Relaxed structures: amorphous SiO2/HfO2 with an oxide layer of 75% Nd and 25% Ta

Each slab has the added oxide between SiO2 below and HfO2 above. Learned potentials melted, quenched and relaxed it. DFT then relaxed only its middle, for up to 12 steps.

A slab (Hf24Nd6O110Si24Ta2), relaxed in r2SCAN:
166
Lattice="10.5 0 0 0 10.5 0 0 0 30" pbc="T T F"
O 8.393 4.509 5.348
O 8.244 7.063 5.338
O 7.973 9.884 5.423
O 0.347 5.81 5.56
O 7.394 2.097 5.691
O 5.726 4.216 5.823
O 3.001 4.612 5.852
Si 9.213 5.822 5.875
O 9.852 1.128 6.027
Si 7.237 3.66 6.127
Si 8.248 0.815 6.199
Si 8.273 8.459 6.18
O 0.649 3.451 6.27
Si 1.443 4.853 6.363
O 4.195 2.248 6.46
Si 4.308 3.884 6.547
O 9.821 8.393 6.617
Si 0.405 1.994 6.907
O 1.873 1.411 7.157
O 1.326 9.439 7.427
Si 3.43 1.327 7.547
O 9.158 5.789 7.502
O 7.431 8.527 7.595
O 7.485 3.846 7.74
O 3.8 10.243 7.652
O 7.784 0.582 7.753
O 1.698 5.361 7.893
Si 0.031 8.687 8.019
O 4.382 4.26 8.151
O 3.086 7.684 8.214
O 10.147 2.132 8.302
Si 2.68 9.255 8.274
Si 8.338 4.94 8.598
Si 7.905 9.722 8.634
Si 1.965 6.646 8.833
O 0.535 7.417 8.89
O 3.798 1.893 9.019
O 9.495 9.501 8.963
Si 4.381 3.338 9.502
O 9.395 4.19 9.555
Si 10.243 2.844 9.787
O 7.371 5.467 9.79
O 2.45 9.721 9.815
O 6.968 9.752 9.931
O 5.866 3.35 10.097
O 2.477 5.987 10.151
O 1.14 3.544 10.353
O 3.57 3.82 10.834
O 9.842 1.773 10.884
Si 6.749 4.432 10.934
Si 2.173 4.619 10.947
Si 2.997 9.54 11.335
O 4.635 9.707 11.37
Si 6.267 9.69 11.384
O 2.507 8.041 11.743
O 7.539 3.337 11.887
O 6.032 5.553 11.864
O 6.66 8.285 12.083
O 6.649 0.599 12.16
O 2.462 0.176 12.337
O 1.823 5.358 12.365
Si 1.757 6.981 12.726
Nd 0.214 1.021 12.792
Si 7.266 2.026 12.844
Si 6.521 6.805 12.804
O 0.211 7.406 12.94
O 8.012 6.442 13.338
O 8.589 1.638 13.716
Nd 4.383 0.753 13.979
O 6.146 2.375 13.974
O 5.397 6.873 13.953
O 1.111 2.624 14.062
O 2.468 7.207 14.151
Ta 9.444 7.17 14.418
O 8.755 8.837 14.544
O 0.956 10.369 14.808
Si 1.264 3.988 14.919
O 2.779 4.541 14.877
O 0.08 5.147 14.912
O 3.688 9.348 15.012
Hf 4.023 6.045 15.123
Ta 1.89 8.841 15.465
O 6.135 0.017 15.558
O 0.343 7.729 15.849
O 3.291 1.48 15.903
Nd 7.565 1.933 15.914
O 8.536 6.485 16.047
O 5.372 5.144 16.239
Hf 1.377 1.291 16.37
O 0.876 3.399 16.438
O 3.051 7.176 16.549
Nd 7.763 9.151 16.64
O 8.206 3.966 16.774
Hf 9.944 4.956 16.957
O 2.032 9.858 17.036
O 9.713 1.085 17.143
Hf 6.966 5.691 17.225
Nd 4.463 10.277 17.219
O 6.415 7.578 17.614
O 6.78 0.644 17.974
Si 2.481 6.68 17.971
O 1.134 5.735 18.08
O 1.568 1.524 18.451
O 8.843 5.976 18.488
O 3.599 5.808 18.698
O 1.979 8.004 18.754
O 10.166 3.813 18.851
O 8.233 8.851 18.925
Hf 10.029 1.603 19.08
O 6.622 4.901 19.098
O 4.663 8.792 19.055
O 4.413 1.148 19.173
Nd 10.151 7.868 19.419
O 8.2 2.39 19.686
Hf 6.396 1.216 19.848
Hf 6.522 8.173 19.75
O 3.049 3.592 19.931
Hf 8.525 4.487 19.973
Hf 1.31 4.668 20
Hf 4.736 4.776 20.038
Hf 2.72 1.49 20.1
O 10.288 10.441 20.163
Hf 3.274 8.296 20.341
O 5.633 2.98 20.533
O 10.201 5.823 20.64
O 5.198 6.689 20.566
O 0.846 2.69 20.698
O 2.49 10.061 20.665
O 6.227 9.889 20.83
O 2.097 6.633 20.902
O 7.46 7.357 21.495
O 9.858 8.277 21.75
O 9.104 4.052 21.918
O 4.122 4.681 22.102
O 6.753 1.299 22.211
O 9.46 1.404 22.239
O 6.65 4.746 22.22
O 4.189 8.151 22.226
Hf 0.047 10.211 22.176
O 4.139 1.301 22.262
O 1.368 4.774 22.445
Hf 0.698 6.77 22.427
Hf 5.63 3.028 22.597
Hf 5.735 6.561 22.627
Hf 0.297 2.972 22.704
O 1.44 1.115 22.769
Hf 5.536 10.24 22.94
O 1.461 8.718 22.974
Hf 8.311 7.982 23.299
O 6.335 8.509 23.429
Hf 8.222 4.674 23.623
O 9.614 6.407 23.635
Hf 2.916 4.777 23.747
O 9.05 9.882 23.738
Hf 8.09 1.361 23.776
Hf 3.015 1.497 23.908
Hf 3.156 8.123 23.884
O 4.263 3.098 24.138
O 6.983 3.113 24.105
O 7.184 6.348 24.125
O 4.341 6.389 24.146
O 1.886 6.532 24.188
O 9.459 3.031 24.257
O 1.785 3.107 24.309
O 3.717 10.078 24.332
O 6.473 0.418 24.515

A slab (Hf24Nd6O110Si24Ta2), relaxed in r2SCAN:
166
Lattice="10.5 0 0 0 10.5 0 0 0 30" pbc="T T F"
O 4.413 2.258 5.467
O 3.94 5.146 5.517
O 2.058 3.404 5.656
O 4.41 7.723 5.771
O 2.868 0.084 5.928
O 1.858 6.798 5.926
O 5.436 10.142 5.858
Si 3.628 3.621 6.001
O 9.622 7.086 5.975
O 7.02 7.79 6.133
Si 4.308 0.776 6.215
O 0.536 1.276 6.164
Si 3.434 6.524 6.253
O 0.703 9.109 6.345
Si 5.616 8.594 6.422
O 10.113 3.799 6.496
Si 0.883 2.815 6.585
O 7.891 5.193 6.606
Si 0.564 7.515 6.603
Si 8.194 6.815 6.726
Si 1.424 10.497 6.664
O 8.135 2.381 7.317
Si 8.693 3.921 7.27
O 3.928 3.719 7.59
O 4.317 1.161 7.807
O 3.536 6.479 7.863
O 5.439 8.671 8.039
O 1.507 2.741 8.101
O 0.491 7.145 8.199
O 1.609 0.13 8.286
O 6.822 0.281 8.335
O 8.406 7.182 8.307
Si 4.563 2.6 8.544
Si 7.302 1.797 8.601
O 6.127 2.892 8.642
O 8.848 4.271 8.83
Si 1.221 1.483 9.088
Si 9.74 7.282 9.245
Si 6.03 9.64 9.189
O 10.13 1.401 9.274
Si 3.454 6.19 9.445
O 2.65 4.813 9.844
O 5.022 6.143 9.979
O 9.908 8.728 9.962
O 7.838 1.695 10.148
O 4.098 2.696 10.07
O 2.626 7.412 10.149
O 7.153 8.845 10.055
O 4.977 10.211 10.313
Si 8.83 4.646 10.387
O 9.641 6.09 10.393
O 1.742 2.108 10.501
Si 9.369 1.74 10.654
Si 2.773 3.397 10.671
O 7.29 4.844 10.869
O 9.522 3.324 11.154
Si 6.003 5.774 11.233
Si 10.067 9.287 11.478
O 9.852 0.45 11.605
Si 7.204 8.572 11.627
Si 2.445 7.841 11.714
O 6.694 7.076 11.951
O 1.011 8.685 11.982
Si 4.72 10.039 11.972
O 3.687 8.783 12.087
O 2.778 3.811 12.218
O 5.032 5.117 12.322
O 8.722 8.698 12.251
O 6.254 9.576 12.458
O 2.612 6.458 12.55
O 4.174 0.67 12.936
Si 3.504 5.119 12.928
O 9.1 6.105 14.306
O 3.593 4.907 14.465
Nd 7.65 7.922 14.742
Nd 3.011 0.64 14.971
O 5.441 8.223 15.007
O 2.348 8.83 15.342
O 9.148 9.52 15.3
O 0.029 3.678 15.54
O 7.917 3.722 15.602
Nd 9.209 1.614 15.806
Ta 9.219 5.128 15.835
O 3.639 2.524 15.993
Nd 2.168 4.427 16.102
Hf 4.031 8.228 16.231
Nd 5.795 3.224 16.397
Nd 0.338 8.744 16.537
O 0.33 6.162 16.624
O 7.752 6.383 16.555
O 0.634 0.711 16.669
O 7.204 1.317 16.721
O 3.689 6.303 16.734
O 4.053 10.274 16.747
O 5.692 4.856 18.24
O 9.145 4.881 18.242
O 9.392 2.153 18.309
O 9.283 10.176 18.348
O 5.467 2.207 18.433
O 2.173 4.835 18.423
O 5.569 7.473 18.37
O 9.322 7.484 18.45
O 1.999 10.057 18.423
O 2.118 2.06 18.486
O 2.082 7.426 18.465
Hf 3.914 0.699 18.584
Hf 7.404 6.139 18.584
O 5.771 10.211 18.574
Ta 0.49 0.836 18.72
Hf 7.443 0.793 18.668
Hf 0.407 6.072 18.747
Hf 3.919 6.094 18.725
Hf 9.159 3.485 19.872
Hf 2.207 3.425 19.978
Hf 5.652 3.489 19.968
Hf 2.146 8.715 20.005
Hf 5.707 8.751 19.97
Hf 9.193 8.764 19.991
O 7.426 4.613 20.059
O 3.885 9.83 20.092
O 0.379 4.565 20.156
O 3.952 4.593 20.163
O 7.508 9.834 20.218
O 0.402 9.939 20.21
O 7.447 2.085 20.292
O 7.408 7.312 20.318
O 0.41 2.032 20.364
O 3.888 2.057 20.418
O 0.428 7.331 20.448
O 3.896 7.328 20.409
O 2.165 3.204 22.071
O 5.666 3.202 22.069
O 9.167 3.202 22.069
O 2.165 8.455 22.079
O 5.664 8.453 22.073
O 9.17 8.452 22.076
O 2.168 0.677 22.268
O 5.668 0.676 22.266
O 9.171 0.675 22.268
O 2.167 5.929 22.271
O 5.666 5.928 22.27
O 9.169 5.927 22.269
Hf 0.419 1.792 22.555
Hf 3.918 1.792 22.554
Hf 7.42 1.79 22.553
Hf 0.418 7.043 22.563
Hf 3.917 7.043 22.562
Hf 7.418 7.041 22.56
Hf 2.167 4.455 23.657
Hf 5.667 4.453 23.655
Hf 9.168 4.453 23.655
Hf 2.168 9.708 23.661
Hf 5.668 9.706 23.657
Hf 9.17 9.705 23.659
O 0.415 3.159 24.028
O 3.919 3.161 24.025
O 7.417 3.161 24.023
O 0.416 8.41 24.037
O 3.923 8.412 24.033
O 7.415 8.413 24.028
O 0.42 0.352 24.084
O 3.917 0.354 24.081
O 7.419 0.353 24.08
O 0.417 5.6 24.085
O 3.916 5.601 24.085
O 7.417 5.601 24.083

A slab (Hf24Nd6O110Si24Ta2), relaxed in r2SCAN:
166
Lattice="10.5 0 0 0 10.5 0 0 0 30" pbc="T T F"
O 0.461 9.756 5.403
O 0.655 1.933 5.508
O 9.621 7.134 5.598
O 3.019 0.403 5.835
O 9.746 4.379 5.902
Si 1.363 0.512 6.012
Si 9.87 8.713 6.096
O 8.379 9.39 6.086
Si 10.28 2.947 6.493
Si 9.252 5.818 6.546
O 5.738 10.232 6.515
Si 4.124 10.233 6.893
O 8.962 2.128 7.031
O 7.651 5.815 6.951
O 4.944 6.432 7.029
O 3.642 8.702 6.953
Si 7.14 9.61 7.143
O 2.16 6.698 7.492
O 0.056 8.493 7.549
O 1.25 0.537 7.628
Si 6.43 6.566 7.744
Si 3.674 7.267 7.664
O 0.745 3.134 7.808
O 6.796 8.162 7.807
O 10.139 5.967 7.902
Si 0.728 7.141 8.144
O 7.773 0.113 8.256
O 4.055 0.388 8.386
Si 8.644 1.46 8.483
Si 0.999 1.764 8.665
O 10.036 1.385 9.32
O 7.519 2.333 9.284
O 6.143 5.999 9.265
O 3.961 7.389 9.259
O 2.233 1.888 9.667
O 0.881 7.305 9.749
Si 3.628 1.048 9.796
O 4.806 2.125 10.063
Si 5.332 7.141 10.153
Si 6.394 2.043 10.415
O 6.217 8.482 10.446
O 8.684 9.638 10.853
O 3.386 10.415 10.945
O 6.525 0.57 11.06
Si 1.042 7.028 11.319
Si 7.095 9.569 11.3
O 6.631 3.28 11.428
O 0.845 10.297 11.474
O 4.955 6.502 11.569
O 1.567 5.539 11.68
O 2.171 8.094 11.908
Si 9.765 10.334 11.873
Si 2.309 9.782 12.01
O 9.292 1.369 12.098
O 10.169 7.204 12.18
O 10.305 3.776 12.572
Si 1.221 4.524 12.923
O 7.015 9.241 12.871
O 2.494 3.423 12.952
Si 6.567 3.644 12.976
Si 5.327 6.282 13.122
Si 9.46 2.54 13.205
O 6.588 5.251 13.222
O 9.637 9.5 13.244
O 2.76 9.921 13.545
O 5.15 3.098 13.612
Si 9.746 7.903 13.607
O 7.859 2.912 13.665
O 4.01 5.475 13.7
Si 3.725 3.875 13.9
O 5.296 7.601 14.01
O 8.421 7.24 14.311
O 1.268 5.215 14.365
Nd 2.622 7.579 14.399
O 10.105 2.01 14.549
O 0.449 7.958 14.674
Ta 6.953 8.804 14.805
O 5.883 10.251 15.309
O 3.411 3.656 15.469
O 8.429 9.765 15.551
O 9.031 4.479 15.786
Nd 7.733 1.469 15.856
Nd 3.712 0.242 15.98
Nd 0.586 3.296 16.209
O 2.449 8.904 16.201
Ta 8.132 5.994 16.274
O 6.73 7.584 16.27
O 6.237 5.059 16.405
Nd 0.118 9.38 16.574
O 2.202 1.651 16.859
O 5.69 2.18 16.856
Hf 4.729 3.975 16.937
O 9.504 7.185 16.855
O 9.615 1.562 16.997
O 3.863 5.512 18.158
O 8.008 5.642 18.197
Nd 5.898 7.033 18.441
O 4.145 0.435 18.483
O 7.587 0.466 18.54
O 0.746 5.688 18.613
O 0.721 8.243 18.627
O 3.939 8.211 18.634
O 0.638 0.37 18.683
O 7.659 2.943 18.723
O 0.653 2.989 18.657
O 4.16 3.01 18.705
O 7.89 8.24 18.776
Hf 2.344 1.58 18.913
Hf 5.916 1.636 18.963
Hf 9.37 1.611 18.994
Hf 2.393 6.894 19.003
Hf 9.51 6.944 18.963
O 5.924 5.337 20.034
Hf 0.673 4.31 20.194
Hf 4.168 4.319 20.25
Hf 7.683 4.294 20.169
Hf 4.159 9.521 20.171
Hf 7.608 9.554 20.204
Hf 0.661 9.542 20.254
O 9.362 0.146 20.43
O 2.442 0.16 20.417
O 5.857 0.193 20.39
O 9.379 5.424 20.363
O 2.499 5.476 20.455
O 2.403 2.916 20.604
O 9.459 2.921 20.647
O 5.881 8.198 20.606
O 5.888 2.883 20.655
O 2.369 8.117 20.663
O 9.563 8.117 20.686
O 0.673 4.045 22.32
O 4.17 4.046 22.317
O 7.671 4.047 22.317
O 0.675 9.297 22.313
O 4.173 9.296 22.315
O 7.675 9.298 22.314
O 0.672 1.518 22.514
O 4.172 1.519 22.51
O 7.674 1.521 22.512
O 0.669 6.769 22.514
O 4.173 6.769 22.513
O 7.67 6.769 22.512
Hf 2.422 2.633 22.801
Hf 5.923 2.634 22.799
Hf 9.424 2.634 22.803
Hf 2.421 7.883 22.797
Hf 5.922 7.885 22.799
Hf 9.42 7.883 22.8
Hf 0.672 0.045 23.901
Hf 4.172 0.047 23.899
Hf 7.673 0.048 23.899
Hf 0.671 5.297 23.904
Hf 4.171 5.297 23.902
Hf 7.669 5.297 23.902
O 2.423 1.192 24.327
O 5.921 1.193 24.324
O 9.421 1.194 24.329
O 2.422 4.001 24.274
O 5.921 4.001 24.272
O 9.423 4.002 24.274
O 2.421 6.443 24.325
O 5.921 6.443 24.326
O 9.418 6.443 24.328
O 2.421 9.251 24.269
O 5.924 9.253 24.27
O 9.422 9.252 24.271

A slab (Hf24Nd6O110Si24Ta2), relaxed in r2SCAN:
166
Lattice="10.5 0 0 0 10.5 0 0 0 30" pbc="T T F"
O 3.448 8.718 5.447
O 0.634 7.739 5.602
O 6.03 9.548 5.577
O 8.596 8.468 5.935
O 4.009 0.845 6.043
O 7.993 0.663 6.208
Si 2.166 7.961 6.173
Si 4.506 9.771 6.158
O 9.42 3.087 6.327
Si 7.485 9.611 6.349
O 9.349 5.873 6.418
O 2.666 6.396 6.399
O 3.148 3.468 6.51
Si 9.773 7.464 6.491
O 10.472 0.589 6.593
Si 9.185 1.55 6.886
Si 3.411 1.947 7.106
Si 9.834 4.478 7.132
Si 2.521 4.906 7.107
O 0.948 4.583 7.281
O 1.863 9.152 7.287
Si 1.078 0.036 7.648
O 2.069 1.305 7.764
O 4.611 9.432 7.756
O 7.209 9.273 7.912
O 10.144 7.732 8.068
O 4.399 2.02 8.403
O 8.902 1.745 8.486
O 3.348 5.159 8.464
O 9.188 4.302 8.62
Si 5.838 8.989 8.71
O 0.243 10.16 8.988
O 5.655 7.423 9.099
Si 10.352 8.646 9.398
Si 9.343 2.938 9.528
O 5.681 10.357 9.725
Si 4.748 1.28 9.837
O 0.425 2.977 10.009
Si 3.699 5.161 9.995
O 3.118 6.672 10.229
O 5.3 5.221 10.276
O 9.017 8.59 10.302
O 0.991 8.127 10.409
Si 5.935 6.85 10.634
O 5.672 2.244 10.725
O 0.696 5.554 10.685
O 3.468 0.84 10.772
O 8.414 2.794 10.807
O 2.797 4.062 10.823
O 7.528 6.3 10.925
Si 1.682 6.805 10.941
Si 1.152 4.003 11.03
O 6.669 8.476 11.222
Si 8.121 7.787 11.372
O 3.473 8.922 11.723
Nd 6.993 0.657 11.869
Nd 6.886 4.029 11.892
O 5.066 6.795 12.04
Si 3.521 10.498 12.19
O 0.65 3.742 12.541
O 2.296 6.732 12.464
Si 3.764 7.587 12.559
O 8.817 7.838 12.849
O 4.946 0.125 12.951
O 2.228 0.302 13.131
O 8.724 4.971 13.227
O 7.04 2.38 13.345
O 10.145 10.2 13.31
Si 10.154 4.32 13.7
O 7.586 9.98 13.765
Si 8.98 9.212 13.856
O 3.919 7.653 14.138
Si 1.115 10.057 14.087
O 1.379 8.489 14.173
O 0.258 5.733 14.379
O 2.869 4.777 14.738
Hf 2.075 6.677 14.698
O 9.896 3.309 14.914
Hf 8.685 6.432 14.927
Nd 5.598 9.335 15.002
O 6.988 7.496 15.246
O 9.304 8.562 15.282
O 0.876 0.184 15.591
Nd 7.186 2.747 15.586
O 4.968 3.193 15.591
O 7.289 5.031 15.604
O 2.417 2.247 15.66
Si 3.424 3.57 15.673
O 3.624 10.08 15.862
O 6.849 0.226 16.602
O 1.894 7.044 16.602
O 4.658 7.293 16.609
Ta 2.501 0.616 16.836
O 9.273 6.168 16.793
Nd 0.537 3.632 16.924
Hf 6.396 6.356 16.858
O 3.011 4.035 17.194
Nd 9.278 10.392 17.178
O 8.953 2.597 17.44
Ta 3.204 7.688 17.759
O 1.971 9.415 17.909
O 1.009 1.513 18.014
O 3.89 1.479 18.018
O 5.617 5.016 18.109
O 4.67 9.173 18.328
Hf 5.99 0.557 18.484
O 6.25 2.537 18.501
O 7.278 7.045 18.542
O 9.832 8.618 18.478
O 0.5 5.354 18.626
Hf 4.33 3.513 18.653
O 3.35 6.02 18.691
Hf 9.329 6.602 18.727
O 7.935 0.678 19.067
Hf 8.357 2.701 19.29
O 8.145 4.832 19.576
O 2.5 7.837 19.819
Hf 0.857 9.119 19.834
O 2.496 3.637 19.853
Hf 1.4 1.833 20.026
Hf 1.846 5.671 19.986
Hf 6.301 5.688 19.98
O 10.206 3.018 20.102
O 2.503 0.036 20.209
Hf 4.088 9.198 20.208
O 5.296 0.242 20.418
O 0.094 7.166 20.442
O 10.491 0.304 20.475
O 5.162 4.083 20.457
O 5.171 7.33 20.526
O 1.296 2.048 22.133
O 6.546 2.038 22.134
O 1.298 5.537 22.128
O 6.547 5.54 22.131
O 1.298 9.04 22.132
O 6.548 9.034 22.133
O 4.021 2.038 22.327
O 9.269 2.043 22.324
O 4.022 5.538 22.324
O 9.272 5.54 22.321
O 4.022 9.037 22.324
O 9.274 9.043 22.326
Hf 5.137 0.287 22.617
Hf 10.386 0.293 22.617
Hf 5.137 3.789 22.616
Hf 10.389 3.792 22.614
Hf 5.14 7.287 22.617
Hf 10.389 7.289 22.612
Hf 2.552 2.039 23.715
Hf 7.803 2.04 23.717
Hf 2.553 5.537 23.712
Hf 7.806 5.538 23.714
Hf 2.554 9.036 23.715
Hf 7.804 9.038 23.716
O 1.26 0.295 24.086
O 3.7 0.286 24.14
O 6.509 0.288 24.087
O 8.95 0.291 24.142
O 1.261 3.795 24.09
O 3.702 3.788 24.14
O 6.512 3.792 24.087
O 8.953 3.79 24.14
O 1.262 7.289 24.084
O 3.702 7.287 24.141
O 6.513 7.289 24.09
O 8.954 7.288 24.137

A slab (Hf24Nd6O110Si24Ta2), relaxed in r2SCAN:
166
Lattice="10.5 0 0 0 10.5 0 0 0 30" pbc="T T F"
O 0.962 0.732 5.535
O 6.463 9.793 5.482
O 8.982 10.395 5.542
O 8.366 7.775 5.72
O 3.79 0.089 5.763
O 9.45 2.54 5.783
O 7.145 3.904 5.862
Si 9.97 1.032 6.143
O 9.337 5.275 6.092
Si 7.912 9.303 6.061
O 4.889 5.607 6.166
O 4.597 8.189 6.21
Si 5.062 9.721 6.32
Si 2.286 0.317 6.399
O 4.737 3.018 6.406
Si 8.681 3.822 6.43
Si 5.747 4.28 6.597
Si 9.066 6.73 6.774
Si 4.341 6.861 7.071
O 0.046 7.358 7.104
O 1.889 9.407 7.111
O 2.49 1.681 7.273
O 2.732 6.909 7.416
Si 3.699 2.698 7.595
Si 1.471 7.931 7.668
O 7.829 9.237 7.694
O 9.979 0.842 7.759
O 5.452 10.163 7.859
O 8.011 6.479 8.034
O 8.748 3.639 8.05
O 3.157 4.156 8.136
O 6.177 4.528 8.148
O 5.326 6.929 8.38
Si 6.807 9.943 8.749
O 4.516 2.015 8.814
O 0.675 4.201 8.774
Si 6.609 5.971 8.755
O 7.643 0.779 9.179
Si 9.282 0.809 9.218
O 1.157 8.157 9.24
Si 9.728 3.71 9.325
Si 2.161 4.168 9.405
O 9.744 9.964 9.932
O 9.746 2.197 9.995
O 2.405 2.669 10.146
O 6.211 9.226 10.073
O 2.37 5.553 10.207
Si 3.841 1.768 10.272
O 7.082 6.101 10.303
Si 0.124 8.66 10.406
O 9.302 4.754 10.475
O 3.898 0.131 10.584
O 9.514 7.442 10.61
O 3.922 7.837 10.648
Si 4.799 9.215 10.897
Si 8.597 6.153 10.966
Si 3.299 6.418 11.267
O 4.539 2.541 11.512
O 0.96 9.183 11.642
O 4.402 5.263 11.654
Si 4.015 3.846 12.399
O 5.09 9.222 12.474
O 8.485 6.1 12.576
O 2.456 6.837 12.559
O 2.441 3.79 12.775
Nd 0.588 2.293 13.125
Nd 2.515 9.227 13.227
O 8.184 3.589 13.456
O 5.002 3.735 13.681
Si 8.109 5.139 13.861
O 1.81 0.791 14.035
O 7.546 10.482 14.228
Nd 1.282 5.768 14.265
O 0.766 8.205 14.357
Hf 5.866 9.317 14.41
Nd 6.718 2.056 14.472
O 6.665 5.652 14.497
O 4.787 0.37 14.73
O 0.561 3.673 14.784
O 4.402 8.048 14.951
O 9.188 5.462 15.069
O 3.38 5.496 15.335
Ta 5.156 4.641 15.432
O 9.042 1.76 15.544
Si 0.989 8.45 15.927
O 7.148 8.721 16.018
Nd 2.945 1.111 16.117
O 4.452 2.95 16.116
O 2.411 9.211 16.224
Hf 9.767 3.441 16.337
O 6.719 3.783 16.313
Hf 8.246 10.439 16.29
O 1.426 6.928 16.416
Hf 3.508 7.224 16.482
O 10.239 9.218 16.639
O 6.719 1.134 16.728
O 5.34 6.028 16.837
Nd 7.802 6.537 16.806
O 1.106 2.482 17.013
Hf 5.703 2.506 17.843
O 9.119 4.847 17.754
O 4.185 0.962 18.16
O 9.503 2.52 18.256
O 8.642 10.454 18.319
Si 0.542 2.025 18.486
O 3.809 7.136 18.482
O 9.066 7.768 18.473
O 4.087 3.903 18.608
O 0.765 0.438 18.671
Ta 10.275 9.246 18.755
Hf 5.18 5.573 18.946
O 6.699 4.012 19.023
O 6.769 6.721 18.993
O 1.307 8.341 19.2
O 6.33 1.418 19.543
Hf 8.626 4.044 19.611
O 1.22 2.838 19.679
Hf 4.594 0.43 20.024
O 1.759 5.629 20.084
Hf 7.957 0.495 20.176
Hf 2.75 3.919 20.212
Hf 2.715 7.355 20.199
Hf 7.956 7.654 20.208
O 6.767 9.343 20.305
O 8.949 5.769 20.599
O 3.868 9.148 20.628
O 9.43 9.309 20.558
O 3.933 2.168 20.719
O 8.958 2.244 20.657
O 4.232 5.729 20.683
O 2.735 0.469 22.323
O 7.987 0.474 22.308
O 2.735 3.958 22.329
O 7.988 3.97 22.309
O 2.737 7.456 22.322
O 7.99 7.468 22.306
O 0.012 0.47 22.518
O 5.258 0.47 22.506
O 0.013 3.968 22.521
O 5.26 3.968 22.512
O 0.016 7.471 22.513
O 5.261 7.466 22.502
Hf 4.14 2.218 22.808
Hf 9.397 2.22 22.8
Hf 4.143 5.716 22.807
Hf 9.398 5.72 22.796
Hf 4.145 9.216 22.799
Hf 9.4 9.22 22.797
Hf 1.48 0.466 23.909
Hf 6.729 0.471 23.891
Hf 1.478 3.965 23.913
Hf 6.732 3.971 23.893
Hf 1.48 7.465 23.907
Hf 6.731 7.47 23.888
O 0.328 2.217 24.337
O 2.771 2.211 24.287
O 5.58 2.22 24.328
O 8.019 2.224 24.265
O 0.327 5.721 24.334
O 2.77 5.715 24.282
O 5.58 5.723 24.328
O 8.02 5.724 24.26
O 0.329 9.218 24.335
O 2.772 9.212 24.27
O 5.58 9.22 24.321
O 8.019 9.221 24.258
